Relaxed point defects in Tb6Zr6N11 (P-31m)

Each is one defect in a periodic cell, named by the atoms that it adds and removes. Nearby atoms may have rearranged, and its site needn't be the most stable one. Unless it was free, the lattice is the bulk crystal's, which may come from another functional.

O in place of one N atom (N98OTb54Zr54), relaxed in r2SCAN:
207
Lattice="-8.7193 -5.0341 0 8.7193 -5.0341 0 0 0 33.0464" pbc="T T T"
N 0 -10.049 0
N -2.889 -8.38 0
N 2.889 -8.38 0
O 0 -6.712 0
N -2.89 -5.044 0
N 2.89 -5.044 0
N 0 -3.376 0
N -2.906 -1.678 0
N 2.906 -1.678 0
Tb -3.875 -6.71 1.439
Tb -6.784 -5.035 1.439
Tb 4.841 -5.033 1.436
Tb -3.874 -3.359 1.436
Tb 1.939 -3.358 1.439
Tb -0.966 -1.676 1.436
Tb -0.978 -8.411 1.463
Tb 1.96 -6.709 1.463
Tb -0.983 -5.016 1.463
N 0.965 -8.381 2.901
N -1.928 -6.714 2.901
N 3.863 -6.713 2.895
N -4.844 -5.033 2.913
N 0.963 -5.042 2.901
N 6.787 -5.023 2.895
N -1.931 -3.366 2.895
N 3.876 -3.356 2.913
N 0.968 -1.679 2.913
Tb 0 -6.712 4.288
Tb -5.812 -3.359 4.286
Tb 0.002 -3.354 4.286
Tb 5.81 -3.355 4.286
Tb -2.906 -1.678 4.28
Tb 2.906 -1.678 4.281
Tb -2.909 -5.035 4.355
Tb 2.907 -5.032 4.355
Tb 0.002 -0.002 4.355
N -3.875 -6.712 5.85
N -6.782 -5.033 5.85
N 4.846 -5.035 5.844
N -3.875 -3.354 5.844
N 1.937 -3.357 5.85
N -0.971 -1.679 5.844
N -0.969 -8.391 5.852
N 1.938 -6.712 5.852
N -0.97 -5.034 5.852
Zr 1.03 -8.283 7.072
Zr -1.876 -6.819 7.072
Zr 3.937 -6.819 7.068
Zr -4.967 -5.034 7.07
Zr 0.845 -5.034 7.072
Zr 6.658 -5.034 7.068
Zr -1.876 -3.249 7.068
Zr 3.936 -3.249 7.07
Zr 1.031 -1.784 7.07
N 0 -6.712 8.406
N -5.812 -3.356 8.405
N 0 -3.356 8.405
N 5.813 -3.357 8.405
N -2.906 -1.678 8.403
N 2.906 -1.678 8.406
Zr -1.027 -8.289 9.737
Zr -3.934 -6.814 9.737
Zr 1.879 -6.814 9.737
Zr -6.664 -5.034 9.737
Zr -0.852 -5.034 9.737
Zr 4.961 -5.034 9.736
Zr -3.934 -3.255 9.736
Zr 1.879 -3.254 9.737
Zr -1.027 -1.779 9.736
N 0.967 -8.394 10.97
N -1.94 -6.709 10.97
N 3.873 -6.708 10.97
N -4.84 -5.034 10.97
N 0.973 -5.034 10.97
N 6.786 -5.034 10.97
N -1.94 -3.359 10.97
N 3.873 -3.36 10.97
N 0.966 -1.674 10.97
Tb 0 -6.712 12.467
Tb -2.906 -5.034 12.463
Tb 2.906 -5.034 12.463
Tb -5.813 -3.356 12.467
Tb 0 -3.356 12.467
Tb 5.813 -3.356 12.467
Tb -2.906 -1.678 12.467
Tb 2.906 -1.678 12.467
Tb 0 0 12.463
N -0.967 -8.393 13.957
N -3.873 -6.709 13.957
N 1.939 -6.709 13.957
N -6.785 -5.034 13.957
N -0.972 -5.034 13.957
N 4.84 -5.034 13.956
N -3.873 -3.359 13.956
N 1.939 -3.359 13.957
N -0.967 -1.675 13.956
Zr 1.026 -8.292 15.194
Zr -1.881 -6.811 15.194
Zr 3.932 -6.81 15.194
Zr -4.958 -5.034 15.194
Zr 0.855 -5.034 15.194
Zr 6.668 -5.034 15.194
Zr -1.881 -3.257 15.194
Zr 3.932 -3.258 15.194
Zr 1.025 -1.776 15.194
N 0 -6.712 16.523
N -5.813 -3.356 16.523
N 0 -3.356 16.523
N 5.813 -3.356 16.523
N -2.906 -1.678 16.523
N 2.906 -1.678 16.523
Zr -1.026 -8.292 17.852
Zr -3.932 -6.81 17.853
Zr 1.881 -6.811 17.852
Zr -6.668 -5.034 17.853
Zr -0.855 -5.034 17.852
Zr 4.958 -5.034 17.852
Zr -3.932 -3.258 17.852
Zr 1.881 -3.257 17.853
Zr -1.025 -1.776 17.852
N 0.967 -8.393 19.09
N -1.939 -6.709 19.09
N 3.873 -6.709 19.09
N -4.84 -5.034 19.09
N 0.972 -5.034 19.09
N 6.785 -5.034 19.09
N -1.939 -3.359 19.09
N 3.873 -3.359 19.09
N 0.967 -1.675 19.09
Tb 0 -6.712 20.579
Tb -2.906 -5.034 20.583
Tb 2.906 -5.034 20.583
Tb -5.813 -3.356 20.579
Tb 0 -3.356 20.579
Tb 5.813 -3.356 20.579
Tb -2.906 -1.678 20.579
Tb 2.906 -1.678 20.58
Tb 0 0 20.583
N -0.967 -8.394 22.076
N -3.873 -6.708 22.077
N 1.94 -6.709 22.076
N -6.786 -5.034 22.077
N -0.973 -5.034 22.076
N 4.84 -5.034 22.077
N -3.873 -3.36 22.077
N 1.94 -3.359 22.077
N -0.966 -1.674 22.077
Zr 1.027 -8.289 23.309
Zr -1.879 -6.814 23.309
Zr 3.934 -6.814 23.309
Zr -4.961 -5.034 23.31
Zr 0.852 -5.034 23.309
Zr 6.664 -5.034 23.309
Zr -1.879 -3.254 23.309
Zr 3.934 -3.255 23.31
Zr 1.027 -1.779 23.31
N 0 -6.712 24.641
N -5.813 -3.357 24.642
N 0 -3.356 24.642
N 5.812 -3.356 24.642
N -2.906 -1.678 24.641
N 2.906 -1.678 24.643
Zr -1.03 -8.283 25.975
Zr -3.937 -6.819 25.979
Zr 1.876 -6.819 25.975
Zr -6.658 -5.034 25.979
Zr -0.845 -5.034 25.975
Zr 4.967 -5.034 25.976
Zr -3.936 -3.249 25.976
Zr 1.876 -3.249 25.979
Zr -1.031 -1.784 25.976
N 0.969 -8.391 27.195
N -1.938 -6.712 27.195
N 3.875 -6.712 27.197
N -4.846 -5.035 27.202
N 0.97 -5.034 27.195
N 6.782 -5.033 27.197
N -1.937 -3.357 27.197
N 3.875 -3.354 27.202
N 0.971 -1.679 27.202
Tb -2.907 -5.032 28.692
Tb 2.909 -5.035 28.692
Tb -0.002 -0.002 28.692
Tb 0 -6.712 28.758
Tb -5.81 -3.355 28.76
Tb -0.002 -3.354 28.76
Tb 5.812 -3.359 28.76
Tb -2.906 -1.678 28.765
Tb 2.906 -1.678 28.767
N -0.965 -8.381 30.145
N 1.928 -6.714 30.145
N -0.963 -5.042 30.145
N 4.844 -5.033 30.133
N -3.876 -3.356 30.133
N -0.968 -1.679 30.133
N -3.863 -6.713 30.151
N -6.787 -5.023 30.151
N 1.931 -3.366 30.151
Tb 0.978 -8.411 31.583
Tb -1.96 -6.709 31.583
Tb 3.875 -6.71 31.608
Tb -4.841 -5.033 31.61
Tb 0.983 -5.016 31.583
Tb 6.784 -5.035 31.608
Tb -1.939 -3.358 31.608
Tb 3.874 -3.359 31.61
Tb 0.966 -1.676 31.61
